Relaxed structures from a DFT study of P on O's site at the inversion domain boundary of the type IDB* on (10-10) in ZnO (P63mc)

They can include metastable forms and reference structures, such as a clean host or a free molecule. Learned potentials proposed many of the starting structures, and made any amorphous part.

A guest at one site (O143PZn144, charge -1), relaxed in r2SCAN:
288
Lattice="9.7068 0 0 0 10.4233 0 0 0 33.7427" pbc="T T T"
O 3.284 3.24 0.735
O 9.657 3.24 0.735
Zn 3.28 0.009 0.834
Zn 9.661 0.008 0.834
O 3.277 8.462 0.834
O 9.664 8.462 0.834
Zn 6.47 0.009 0.87
O 6.47 3.223 0.862
Zn 0.037 5.211 0.89
Zn 3.198 5.211 0.89
Zn 6.471 5.194 0.892
O 6.471 8.449 0.857
Zn 1.617 2.539 1.584
O 1.617 0.54 1.705
O 1.617 6.011 1.733
O 4.862 0.658 1.795
O 8.079 0.658 1.795
Zn 4.825 2.649 1.825
Zn 8.116 2.649 1.825
O 4.843 5.822 1.805
O 8.098 5.822 1.805
Zn 4.857 7.796 1.802
Zn 8.084 7.796 1.802
Zn 1.617 7.973 1.788
O 4.887 8.46 3.648
O 8.055 8.46 3.648
Zn 4.888 0.004 3.652
Zn 8.054 0.004 3.652
Zn 1.618 0.18 3.673
O 4.931 3.247 3.694
O 8.01 3.247 3.693
P 1.618 3.271 3.669
Zn 4.818 5.219 3.701
Zn 8.124 5.219 3.701
Zn 1.618 5.493 3.673
O 1.618 8.563 3.669
O 6.471 0.622 4.646
O 6.471 5.828 4.618
O 3.285 6.011 4.644
O 9.657 6.011 4.644
Zn 6.471 7.792 4.601
Zn 3.244 7.97 4.611
Zn 9.698 7.97 4.611
O 3.306 0.53 4.67
O 9.636 0.53 4.67
Zn 3.4 2.524 4.73
Zn 9.542 2.524 4.73
Zn 6.471 2.594 4.663
Zn 3.241 5.206 6.434
Zn 9.701 5.206 6.434
O 6.471 3.223 6.541
Zn 6.471 5.206 6.482
O 6.471 8.425 6.485
O 0.001 8.451 6.536
O 3.234 8.451 6.536
Zn 6.471 10.404 6.505
O 3.307 3.233 6.604
O 9.635 3.233 6.604
Zn 3.243 10.42 6.552
Zn 9.699 10.42 6.552
O 1.618 0.625 7.428
Zn 1.618 2.658 7.374
O 1.618 5.773 7.394
O 4.854 5.797 7.414
O 8.088 5.797 7.414
Zn 1.618 7.793 7.386
Zn 4.857 7.812 7.391
Zn 8.086 7.812 7.391
O 4.874 0.583 7.462
O 8.069 0.583 7.462
Zn 4.893 2.616 7.493
Zn 8.05 2.616 7.493
Zn 1.618 5.795 9.348
Zn 1.618 0.639 9.379
Zn 4.859 0.588 9.414
Zn 8.084 0.588 9.414
O 1.618 2.66 9.383
Zn 4.852 5.818 9.365
Zn 8.091 5.818 9.364
O 1.618 7.827 9.373
O 4.854 7.85 9.378
O 8.089 7.85 9.378
O 4.867 2.616 9.459
O 8.076 2.616 9.459
O 0.014 0.006 10.309
O 3.222 0.006 10.31
Zn 0.006 3.247 10.289
Zn 3.23 3.247 10.289
Zn 6.471 3.255 10.337
O 0 5.225 10.297
O 3.236 5.225 10.297
O 6.471 5.232 10.303
Zn 0.008 8.448 10.264
Zn 3.228 8.448 10.264
Zn 6.471 8.438 10.281
O 6.471 10.416 10.338
Zn 0.003 0.654 12.163
Zn 3.233 0.654 12.163
Zn 6.471 0.655 12.183
O 0.004 2.627 12.181
O 3.232 2.627 12.181
O 6.471 2.627 12.215
Zn 0.002 5.87 12.151
Zn 3.234 5.87 12.151
Zn 6.471 5.866 12.163
O 0.001 7.842 12.161
O 3.235 7.842 12.161
O 6.471 7.837 12.176
O 1.618 0.024 13.104
O 4.847 0.024 13.105
O 8.095 0.024 13.105
Zn 1.618 3.263 13.092
Zn 4.843 3.261 13.099
Zn 8.1 3.261 13.099
O 1.618 5.24 13.093
O 4.85 5.239 13.095
O 8.093 5.239 13.095
Zn 1.618 8.471 13.077
Zn 4.85 8.471 13.08
Zn 8.093 8.471 13.08
Zn 1.618 5.872 14.95
Zn 1.618 0.66 14.957
Zn 4.851 0.659 14.96
Zn 8.091 0.659 14.96
O 1.618 2.636 14.969
O 4.85 2.635 14.975
O 8.092 2.635 14.975
Zn 4.852 5.872 14.952
Zn 8.09 5.872 14.952
O 1.618 7.848 14.958
O 4.852 7.848 14.96
O 8.09 7.848 14.96
O 0.002 0.031 15.896
O 3.234 0.031 15.896
O 6.471 0.031 15.893
Zn 0.002 3.268 15.89
Zn 3.233 3.268 15.89
Zn 6.471 3.267 15.885
O 0.001 5.245 15.89
O 3.235 5.245 15.89
O 6.471 5.244 15.888
Zn 0.001 8.478 15.88
Zn 3.234 8.478 15.88
Zn 6.471 8.477 15.879
Zn 6.471 5.874 17.75
Zn 0 0.661 17.755
Zn 3.235 0.661 17.755
Zn 6.471 0.661 17.753
O 0 2.638 17.76
O 3.235 2.638 17.76
O 6.471 2.638 17.757
Zn 0 5.874 17.751
Zn 3.235 5.874 17.751
O 0 7.85 17.753
O 3.235 7.85 17.753
O 6.471 7.85 17.752
O 1.618 0.032 18.687
O 4.854 0.032 18.685
O 8.088 0.032 18.686
Zn 1.618 3.269 18.682
Zn 4.854 3.268 18.68
Zn 8.088 3.268 18.68
O 1.618 5.245 18.684
O 4.853 5.245 18.683
O 8.089 5.245 18.683
Zn 1.618 8.479 18.678
Zn 4.853 8.479 18.677
Zn 8.089 8.479 18.677
O 1.617 2.635 20.547
O 4.853 2.635 20.546
O 8.089 2.635 20.546
O 1.617 7.847 20.545
O 4.853 7.847 20.545
O 8.089 7.847 20.545
Zn 1.617 0.658 20.553
Zn 4.853 0.658 20.552
Zn 8.089 0.658 20.553
Zn 1.617 5.87 20.551
Zn 4.853 5.87 20.551
Zn 8.089 5.87 20.551
O -0.001 0.028 21.477
O 3.235 0.028 21.477
O 6.471 0.028 21.476
Zn 0 3.267 21.468
Zn 3.235 3.267 21.468
Zn 6.471 3.267 21.467
O 0 5.24 21.476
O 3.235 5.24 21.476
O 6.471 5.24 21.475
Zn 0 8.478 21.469
Zn 3.235 8.478 21.469
Zn 6.471 8.478 21.469
O 0.001 2.62 23.33
O 3.233 2.62 23.33
O 6.471 2.62 23.329
O 0 7.832 23.332
O 3.234 7.832 23.332
O 6.471 7.833 23.332
Zn 0 0.64 23.358
Zn 3.234 0.64 23.358
Zn 6.471 0.64 23.358
Zn 0 5.853 23.358
Zn 3.234 5.853 23.358
Zn 6.471 5.854 23.357
Zn 1.617 3.219 24.245
Zn 4.852 3.22 24.238
Zn 8.089 3.22 24.238
Zn 1.617 8.427 24.25
Zn 4.852 8.426 24.247
Zn 8.089 8.426 24.247
O 1.617 0.033 24.26
O 4.852 0.032 24.256
O 8.089 0.032 24.256
O 1.617 5.248 24.261
O 4.853 5.248 24.257
O 8.089 5.248 24.257
O 1.617 3.171 26.203
O 4.85 3.17 26.195
O 8.091 3.17 26.195
Zn 1.617 5.198 26.237
Zn 4.852 5.197 26.233
Zn 8.089 5.197 26.233
O 1.617 8.38 26.21
O 4.851 8.38 26.207
O 8.09 8.38 26.207
Zn 1.617 10.408 26.234
Zn 4.85 10.407 26.23
Zn 8.091 10.407 26.23
O 3.235 0.588 27.129
O 6.47 0.587 27.121
O 9.706 0.588 27.129
Zn 3.236 2.567 27.116
Zn 6.47 2.566 27.102
Zn 9.705 2.567 27.116
O 3.236 5.8 27.134
O 6.47 5.8 27.129
O 9.705 5.8 27.134
Zn -0.001 7.778 27.13
Zn 3.235 7.778 27.13
Zn 6.47 7.778 27.123
O 3.239 3.196 28.976
O 6.47 3.2 28.956
O 9.701 3.196 28.976
Zn 3.237 5.17 29.021
Zn 6.47 5.171 29.015
Zn 9.704 5.17 29.021
O -0.001 8.405 28.993
O 3.235 8.405 28.993
O 6.47 8.403 28.986
Zn 3.236 10.378 29.012
Zn 6.47 10.375 29
Zn 9.705 10.378 29.012
O 1.617 0.592 29.915
O 4.857 0.594 29.91
O 8.083 0.594 29.91
Zn 1.617 2.569 29.905
Zn 4.865 2.572 29.907
Zn 8.076 2.572 29.907
O 1.617 5.808 29.923
O 4.855 5.807 29.927
O 8.086 5.807 29.927
Zn 1.617 7.784 29.941
Zn 4.854 7.782 29.936
Zn 8.086 7.782 29.936
O 1.617 3.215 31.749
O 4.887 3.219 31.746
O 8.054 3.219 31.746
Zn 1.617 5.192 31.815
Zn 4.858 5.192 31.82
Zn 8.083 5.192 31.82
O 1.617 8.421 31.794
O 4.858 8.42 31.787
O 8.082 8.42 31.787
Zn 1.617 10.397 31.805
Zn 4.866 10.395 31.793
Zn 8.075 10.395 31.794
O 3.245 0.615 32.688
O 6.47 0.613 32.724
O 9.695 0.615 32.688
Zn 3.26 2.593 32.653
Zn 9.68 2.593 32.653
O 3.237 5.823 32.724
O 6.47 5.826 32.746
O 9.704 5.823 32.724
Zn 3.238 7.794 32.741
Zn 9.703 7.794 32.741
Zn 6.47 2.597 32.756
Zn 6.47 7.803 32.752

A guest at one site (O143PZn144, charge -1), relaxed in r2SCAN:
288
Lattice="9.7068 0 0 0 10.4233 0 0 0 33.7427" pbc="T T T"
O 3.285 3.4 0.837
O 9.658 3.4 0.837
O 3.305 8.349 0.815
O 9.638 8.349 0.815
O 6.471 8.437 0.841
Zn 3.399 10.347 0.753
Zn 9.543 10.347 0.753
Zn 6.471 10.413 0.819
O 6.471 3.22 0.863
Zn 6.471 5.187 0.875
Zn 3.243 5.361 0.866
Zn 9.7 5.361 0.866
O 4.932 0.636 1.794
O 8.01 0.636 1.794
P 1.618 0.655 1.827
Zn 4.819 2.607 1.783
Zn 8.124 2.607 1.783
Zn 1.618 2.877 1.811
O 4.886 5.846 1.836
O 8.056 5.846 1.836
O 1.618 5.951 1.816
Zn 4.887 7.813 1.831
Zn 8.056 7.813 1.831
Zn 1.618 7.991 1.815
Zn 4.825 0.032 3.661
Zn 8.118 0.032 3.661
O 4.843 3.204 3.679
O 8.099 3.204 3.679
Zn 4.858 5.179 3.683
Zn 8.085 5.179 3.683
Zn 1.618 5.354 3.697
O 4.862 8.463 3.689
O 8.081 8.463 3.689
O 1.618 3.392 3.752
O 1.618 8.346 3.782
Zn 1.618 10.344 3.912
O 6.471 0.602 4.621
Zn 0.038 2.586 4.588
Zn 3.198 2.586 4.588
Zn 6.471 2.57 4.586
O 6.471 5.826 4.628
Zn 3.282 7.804 4.642
Zn 6.471 7.805 4.603
Zn 9.661 7.804 4.642
O 3.277 5.838 4.651
O 9.666 5.838 4.651
O 3.286 0.618 4.753
O 9.657 0.618 4.753
O 3.238 3.201 6.503
O 6.471 3.203 6.479
O 9.705 3.201 6.503
Zn 3.239 5.174 6.496
Zn 6.471 5.182 6.485
Zn 9.703 5.174 6.496
O 3.247 8.418 6.533
O 6.471 8.416 6.494
O 9.696 8.418 6.533
Zn 6.471 10.401 6.475
Zn 3.261 10.396 6.585
Zn 9.682 10.396 6.585
Zn 1.618 2.596 7.393
Zn 4.859 2.594 7.387
Zn 8.084 2.594 7.387
O 1.618 5.781 7.419
O 4.859 5.778 7.428
O 8.083 5.778 7.428
Zn 1.618 7.805 7.394
Zn 4.868 7.802 7.406
Zn 8.075 7.802 7.406
O 1.618 0.568 7.465
O 4.89 0.573 7.466
O 8.053 0.573 7.466
Zn 1.618 0.626 9.412
Zn 4.866 0.626 9.409
Zn 8.077 0.626 9.409
O 1.618 2.651 9.382
O 4.855 2.654 9.378
O 8.087 2.654 9.378
Zn 1.618 5.822 9.374
Zn 4.855 5.818 9.381
Zn 8.087 5.818 9.381
O 4.858 7.849 9.386
O 8.085 7.849 9.386
O 1.618 7.852 9.38
O 3.241 0.019 10.317
O 6.471 0.015 10.336
O 9.702 0.019 10.317
Zn 3.237 3.254 10.272
Zn 6.471 3.253 10.277
Zn 9.705 3.254 10.272
O 0.002 5.233 10.304
O 3.234 5.233 10.304
O 6.471 5.231 10.311
Zn -0.001 8.461 10.27
Zn 3.237 8.461 10.27
Zn 6.471 8.46 10.282
Zn 3.237 0.665 12.171
Zn 6.471 0.667 12.184
Zn 9.705 0.665 12.171
O 0 2.639 12.164
O 3.236 2.639 12.164
O 6.471 2.64 12.169
Zn 0.001 5.878 12.159
Zn 3.235 5.878 12.159
Zn 6.471 5.877 12.165
O 6.471 7.848 12.173
O 0 7.851 12.163
O 3.236 7.851 12.163
O 1.618 0.034 13.099
O 4.851 0.033 13.107
O 8.092 0.033 13.107
Zn 1.618 3.269 13.079
Zn 4.852 3.27 13.082
Zn 8.091 3.27 13.082
O 1.618 5.246 13.093
O 4.852 5.247 13.096
O 8.091 5.247 13.096
Zn 1.618 8.48 13.079
Zn 4.852 8.48 13.083
Zn 8.091 8.48 13.083
Zn 1.618 0.668 14.957
Zn 4.853 0.668 14.963
Zn 8.09 0.668 14.963
O 1.618 2.644 14.956
O 4.853 2.645 14.959
O 8.089 2.645 14.959
Zn 1.618 5.879 14.952
Zn 4.853 5.879 14.955
Zn 8.09 5.879 14.955
O 1.618 7.855 14.956
O 4.853 7.855 14.959
O 8.09 7.855 14.959
O 0.002 0.038 15.891
O 3.234 0.038 15.891
O 6.471 0.038 15.892
Zn 0.001 3.274 15.881
Zn 3.235 3.274 15.881
Zn 6.471 3.274 15.882
O 0.001 5.25 15.888
O 3.235 5.25 15.888
O 6.471 5.25 15.888
Zn 0.001 8.484 15.88
Zn 3.235 8.484 15.88
Zn 6.471 8.484 15.88
O 0 7.854 17.749
O 3.236 7.854 17.749
O 6.471 7.854 17.75
Zn 0 0.667 17.753
Zn 3.236 0.667 17.753
Zn 6.471 0.667 17.754
O 0 2.644 17.751
O 3.236 2.644 17.751
O 6.471 2.644 17.751
Zn 0 5.878 17.752
Zn 3.236 5.878 17.752
Zn 6.471 5.878 17.752
O 1.618 0.035 18.68
O 4.853 0.036 18.681
O 8.089 0.036 18.681
Zn 1.618 3.272 18.679
Zn 4.854 3.272 18.679
Zn 8.089 3.272 18.679
O 1.618 5.248 18.681
O 4.854 5.248 18.681
O 8.089 5.248 18.681
Zn 1.618 8.482 18.676
Zn 4.853 8.482 18.677
Zn 8.089 8.482 18.677
Zn 1.618 0.66 20.548
O 1.618 2.637 20.543
O 4.854 2.637 20.544
O 8.089 2.637 20.544
O 1.618 7.847 20.539
O 4.854 7.847 20.54
O 8.089 7.847 20.54
Zn 4.854 0.659 20.55
Zn 8.089 0.659 20.55
Zn 1.618 5.87 20.552
Zn 4.854 5.87 20.552
Zn 8.089 5.87 20.553
O 0.001 0.028 21.468
O 3.235 0.028 21.468
O 6.471 0.028 21.47
Zn 0 3.267 21.471
Zn 3.236 3.267 21.471
Zn 6.471 3.266 21.472
O 0 5.24 21.473
O 3.236 5.24 21.473
O 6.471 5.239 21.474
Zn 0.001 8.478 21.466
Zn 3.235 8.478 21.466
Zn 6.471 8.478 21.467
O 0.002 2.621 23.332
O 3.235 2.621 23.332
O 6.471 2.62 23.334
O 0.002 7.828 23.325
O 3.234 7.828 23.325
O 6.471 7.828 23.326
Zn 0.003 0.641 23.35
Zn 3.233 0.641 23.35
Zn 6.471 0.64 23.354
Zn 0.001 5.849 23.359
Zn 3.235 5.849 23.359
Zn 6.471 5.848 23.36
O 1.618 0.03 24.247
O 4.851 0.029 24.241
O 8.092 0.029 24.241
Zn 1.618 8.424 24.243
Zn 4.852 8.425 24.239
Zn 8.091 8.425 24.239
Zn 1.618 3.214 24.254
Zn 4.852 3.213 24.252
Zn 8.091 3.213 24.252
O 1.618 5.244 24.26
O 4.853 5.243 24.258
O 8.09 5.243 24.258
O 1.618 3.172 26.211
O 4.849 3.171 26.209
O 8.094 3.171 26.209
Zn 1.618 5.198 26.238
Zn 4.85 5.196 26.235
Zn 8.093 5.196 26.235
O 1.618 8.382 26.2
O 4.849 8.382 26.195
O 8.094 8.382 26.195
Zn 1.618 10.411 26.223
Zn 4.844 10.412 26.217
Zn 8.099 10.412 26.217
O 0.004 0.592 27.118
O 3.232 0.592 27.118
O 6.471 0.596 27.082
Zn 0.003 2.571 27.139
Zn 3.234 2.571 27.139
Zn 6.471 2.572 27.127
O 0.001 5.803 27.134
O 3.235 5.803 27.134
O 6.471 5.799 27.124
Zn 0.001 7.781 27.122
Zn 3.235 7.781 27.122
Zn 6.471 7.776 27.102
O 0.007 3.2 28.999
O 3.23 3.2 28.999
O 6.471 3.199 28.987
Zn 0.003 5.172 29.021
Zn 3.233 5.172 29.021
Zn 6.471 5.168 29.009
O 0.001 8.41 28.983
O 3.235 8.41 28.983
O 6.471 8.405 28.962
Zn 0.011 10.385 29.006
Zn 3.225 10.385 29.006
Zn 6.471 10.377 28.953
O 1.618 0.599 29.918
O 4.867 0.607 29.855
O 8.076 0.607 29.855
Zn 4.853 2.582 29.942
Zn 8.09 2.582 29.942
O 1.618 5.815 29.927
O 4.857 5.804 29.92
O 8.086 5.804 29.92
Zn 1.618 7.794 29.934
Zn 4.859 7.778 29.911
Zn 8.084 7.778 29.911
Zn 1.618 2.574 29.962
Zn 4.892 10.399 31.722
Zn 8.051 10.399 31.722
Zn 1.618 0.023 31.838
O 1.618 3.199 31.817
O 4.855 3.213 31.792
O 8.088 3.213 31.792
Zn 1.618 5.172 31.812
Zn 4.856 5.182 31.81
Zn 8.087 5.182 31.81
O 4.874 8.424 31.757
O 8.068 8.424 31.757
O 1.618 8.46 31.776
O 3.307 0.627 32.626
O 9.636 0.627 32.626
O 6.471 0.616 32.688
Zn 6.471 2.597 32.748
O 0 5.844 32.69
O 3.236 5.844 32.69
O 6.471 5.817 32.737
Zn 3.24 7.813 32.685
Zn 6.471 7.792 32.734
Zn 9.702 7.813 32.685
Zn 3.241 2.599 32.795
Zn 9.702 2.599 32.795

A guest at one site (O143PZn144, charge -1), relaxed in r2SCAN:
288
Lattice="9.7068 0 0 0 10.4233 0 0 0 33.7427" pbc="T T T"
O 3.269 8.46 0.848
O 6.438 8.46 0.848
Zn 3.269 0.004 0.85
Zn 6.438 0.004 0.85
Zn 0 0.181 0.869
O 3.315 3.249 0.889
O 6.392 3.249 0.889
P 0 3.269 0.86
Zn 3.201 5.22 0.899
Zn 6.505 5.22 0.899
Zn 0 5.492 0.871
O 0 8.564 0.869
O 4.853 0.624 1.843
O 4.853 5.831 1.821
O 1.667 6.011 1.846
O 8.039 6.011 1.846
Zn 4.853 7.797 1.807
Zn 1.625 7.972 1.817
Zn 8.081 7.972 1.817
O 1.687 0.536 1.869
O 8.019 0.536 1.869
Zn 1.782 2.533 1.929
Zn 7.924 2.533 1.929
Zn 4.853 2.6 1.865
Zn 1.623 5.206 3.631
Zn 8.083 5.206 3.631
O 4.853 3.223 3.74
Zn 4.853 5.204 3.679
O 4.853 8.424 3.689
O 1.617 8.452 3.737
O 8.089 8.452 3.737
Zn 1.623 10.421 3.742
Zn 4.853 10.4 3.693
Zn 8.084 10.421 3.742
O 1.69 3.234 3.801
O 8.017 3.234 3.801
O 0 0.642 4.649
Zn 0 2.625 4.581
O 0 5.804 4.606
O 3.237 5.818 4.632
O 6.47 5.818 4.632
Zn 0 7.773 4.606
Zn 3.238 7.784 4.609
Zn 6.469 7.784 4.609
O 3.257 0.605 4.67
O 6.45 0.605 4.67
Zn 3.274 2.576 4.7
Zn 6.432 2.576 4.7
O 0 3.206 6.505
Zn 0 5.182 6.468
Zn 3.234 5.19 6.488
Zn 6.472 5.19 6.488
O 0 8.422 6.494
O 3.239 8.411 6.502
O 6.467 8.411 6.502
Zn 0 10.403 6.498
Zn 3.242 10.387 6.524
Zn 6.464 10.387 6.524
O 3.248 3.214 6.57
O 6.458 3.214 6.57
O 1.617 0.57 7.43
O 8.089 0.57 7.43
Zn 1.606 2.6 7.405
Zn 8.1 2.6 7.405
O 1.611 5.786 7.41
O 4.853 5.784 7.422
O 8.096 5.786 7.41
Zn 1.614 7.81 7.386
Zn 4.853 7.804 7.398
Zn 8.092 7.81 7.386
O 4.853 0.567 7.455
Zn 4.853 2.598 7.46
Zn 1.617 0.606 9.384
Zn 4.853 0.595 9.408
Zn 8.09 0.606 9.384
O 1.615 2.633 9.388
O 4.853 2.622 9.429
O 8.092 2.633 9.388
Zn 1.615 5.816 9.364
Zn 4.853 5.815 9.376
Zn 8.091 5.816 9.364
O 1.617 7.846 9.369
O 4.853 7.846 9.38
O 8.09 7.846 9.369
O 0 0.008 10.305
O 3.228 0.003 10.312
O 6.479 0.003 10.312
Zn 0 3.245 10.279
Zn 3.226 3.245 10.286
Zn 6.48 3.245 10.286
O 0 5.224 10.295
O 3.232 5.224 10.296
O 6.475 5.224 10.296
Zn 3.232 8.448 10.27
Zn 6.475 8.448 10.271
Zn 0 8.452 10.266
Zn 0 0.656 12.16
Zn 3.233 0.656 12.166
Zn 6.474 0.657 12.166
O 0 2.629 12.167
O 3.232 2.629 12.173
O 6.475 2.629 12.173
Zn 0 5.869 12.153
Zn 3.234 5.867 12.155
Zn 6.472 5.867 12.155
O 0 7.842 12.157
O 3.235 7.84 12.161
O 6.472 7.84 12.161
O 1.615 0.025 13.095
O 4.853 0.026 13.093
O 8.091 0.025 13.095
Zn 1.615 3.262 13.085
Zn 4.853 3.26 13.081
Zn 8.092 3.262 13.085
O 1.616 5.239 13.088
O 4.853 5.238 13.087
O 8.09 5.239 13.089
Zn 1.617 8.472 13.076
Zn 4.853 8.472 13.075
Zn 8.09 8.472 13.076
Zn 1.617 5.873 14.949
Zn 4.853 5.873 14.947
Zn 8.089 5.873 14.949
Zn 1.617 0.66 14.954
Zn 4.853 0.66 14.952
Zn 8.09 0.66 14.954
O 1.617 2.637 14.958
O 4.853 2.637 14.955
O 8.09 2.637 14.958
O 1.617 7.849 14.952
O 4.853 7.849 14.951
O 8.089 7.849 14.952
O 0 0.032 15.886
O 3.236 0.032 15.884
O 6.471 0.032 15.884
Zn 0 3.269 15.88
Zn 3.236 3.268 15.878
Zn 6.471 3.268 15.878
O 0 5.245 15.882
O 3.236 5.245 15.881
O 6.471 5.245 15.881
Zn 0 8.479 15.877
Zn 3.236 8.479 15.876
Zn 6.471 8.479 15.876
Zn 0 0.662 17.75
Zn 3.235 0.662 17.749
Zn 6.471 0.662 17.749
O 0 2.639 17.746
O 3.235 2.639 17.745
O 6.471 2.639 17.745
Zn 0 5.875 17.747
Zn 3.235 5.874 17.746
Zn 6.471 5.875 17.746
O 0 7.851 17.745
O 3.235 7.851 17.744
O 6.471 7.851 17.744
O 1.618 0.033 18.676
O 4.853 0.033 18.675
O 8.089 0.033 18.676
Zn 1.618 3.269 18.672
Zn 4.853 3.269 18.671
Zn 8.089 3.269 18.672
O 1.618 5.245 18.675
O 4.853 5.245 18.674
O 8.089 5.246 18.675
Zn 1.618 8.48 18.674
Zn 4.853 8.48 18.673
Zn 8.089 8.48 18.674
Zn 1.617 0.658 20.548
Zn 4.853 0.658 20.547
Zn 8.09 0.658 20.548
O 1.616 2.635 20.533
O 4.853 2.635 20.533
O 8.091 2.635 20.533
Zn 1.616 5.87 20.547
Zn 4.853 5.87 20.546
Zn 8.09 5.87 20.547
O 1.617 7.847 20.537
O 4.853 7.847 20.537
O 8.09 7.847 20.537
O 0 0.028 21.469
O 3.235 0.028 21.465
O 6.472 0.028 21.465
Zn 0 3.266 21.463
Zn 3.234 3.267 21.457
Zn 6.472 3.267 21.457
O 0 5.24 21.469
O 3.235 5.24 21.466
O 6.472 5.24 21.466
Zn 0 8.478 21.468
Zn 3.235 8.478 21.465
Zn 6.472 8.478 21.465
O 0 2.62 23.321
O 3.233 2.619 23.314
O 6.473 2.619 23.314
O 0 7.832 23.327
O 3.233 7.833 23.323
O 6.474 7.833 23.323
Zn 0 0.64 23.356
Zn 3.234 0.639 23.352
Zn 6.472 0.639 23.352
Zn 0 5.853 23.356
Zn 3.233 5.854 23.352
Zn 6.473 5.854 23.352
O 4.853 0.028 24.242
Zn 1.619 3.22 24.234
Zn 4.853 3.224 24.219
Zn 8.087 3.22 24.234
O 4.853 5.252 24.246
Zn 1.617 8.425 24.248
Zn 4.853 8.421 24.241
Zn 8.089 8.425 24.248
O 1.618 0.031 24.251
O 8.088 0.031 24.251
O 1.618 5.248 24.253
O 8.088 5.248 24.253
O 1.622 3.17 26.188
O 4.853 3.173 26.168
O 8.084 3.17 26.188
Zn 1.62 5.197 26.235
Zn 4.853 5.197 26.228
Zn 8.087 5.197 26.235
O 1.618 8.381 26.205
O 4.853 8.379 26.197
O 8.089 8.381 26.205
Zn 1.619 10.407 26.23
Zn 4.853 10.404 26.218
Zn 8.088 10.407 26.23
O 0 0.589 27.119
O 3.24 0.59 27.114
O 6.466 0.59 27.114
Zn 0 2.568 27.095
Zn 3.247 2.57 27.098
Zn 6.459 2.57 27.098
O 0 5.804 27.125
O 3.238 5.803 27.128
O 6.468 5.803 27.128
Zn 0 7.782 27.132
Zn 3.238 7.78 27.127
Zn 6.469 7.78 27.127
O 0 3.207 28.947
O 3.27 3.212 28.944
O 6.436 3.212 28.944
Zn 0 5.182 29.019
Zn 3.24 5.182 29.024
Zn 6.466 5.182 29.024
O 0 8.413 28.993
O 3.241 8.412 28.985
O 6.465 8.412 28.985
Zn 0 10.386 29.01
Zn 3.249 10.383 28.999
Zn 6.458 10.383 28.999
Zn 1.644 2.588 29.848
Zn 8.063 2.588 29.848
O 1.628 0.609 29.887
O 4.853 0.607 29.924
O 8.078 0.609 29.887
O 1.62 5.817 29.922
O 4.853 5.82 29.945
O 8.087 5.817 29.922
Zn 1.621 7.788 29.938
Zn 4.853 7.797 29.949
Zn 8.085 7.788 29.938
Zn 4.853 2.592 29.952
O 1.668 3.236 31.673
O 8.039 3.236 31.673
Zn 1.663 0.004 31.775
Zn 4.853 0.005 31.813
Zn 8.043 0.004 31.775
O 4.853 3.219 31.802
Zn 1.58 5.207 31.833
Zn 4.853 5.19 31.835
Zn 8.126 5.207 31.833
O 4.853 8.445 31.798
O 1.659 8.458 31.775
O 8.047 8.458 31.775
Zn 0 2.537 32.518
O 0 0.538 32.644
O 3.244 0.655 32.736
O 6.462 0.655 32.736
O 3.225 5.82 32.747
O 6.481 5.82 32.747
O 0 6.009 32.675
Zn 3.24 7.795 32.744
Zn 6.467 7.795 32.744
Zn 0 7.972 32.731
Zn 3.207 2.648 32.765
Zn 6.499 2.648 32.765
